Relaxed point defects in TaWCN (Pmm2)

Each is one defect in a periodic cell, named by the atoms that it adds and removes. Nearby atoms may have rearranged, and its site needn't be the most stable one. Unless it was free, the lattice is the bulk crystal's, which may come from another functional.

One interstitial H atom (C8HN8Ta8W8), relaxed in r2SCAN with the lattice free:
33
Lattice="0 -5.7064 -5.0914 0 -5.7064 5.0914 -5.8813 0 5.0914" pbc="T T T"
W -1.454 -5.665 -2.55
N -1.454 -7.087 -0.874
N -1.454 -4.236 -0.853
Ta -2.924 -5.668 0.005
H -1.454 -8.52 0.881
C -2.944 -9.952 1.721
C -5.867 -7.09 1.714
C -2.944 -7.088 1.721
C -5.845 -4.245 1.721
C -2.922 -4.242 1.714
C -2.922 -1.384 1.714
W -4.395 -8.52 2.537
W -4.395 -5.666 2.542
W -1.454 -5.668 2.542
W -4.395 -2.813 2.537
W -1.454 -2.813 2.537
W -1.454 -8.52 2.594
N -4.39 -9.946 4.236
N -4.39 -7.093 4.236
N -1.454 -7.097 4.238
N -4.399 -4.239 4.236
N -1.454 -4.246 4.217
N -4.399 -1.387 4.236
Ta -5.865 -11.372 5.096
Ta -5.813 -8.52 5.055
Ta -2.92 -8.52 5.102
Ta -5.865 -5.668 5.096
Ta -2.924 -5.665 5.096
Ta -5.869 -2.813 5.102
Ta -2.976 -2.813 5.055
C -5.845 -7.088 6.813
C -5.867 -4.242 6.805
W -4.395 -5.666 7.634
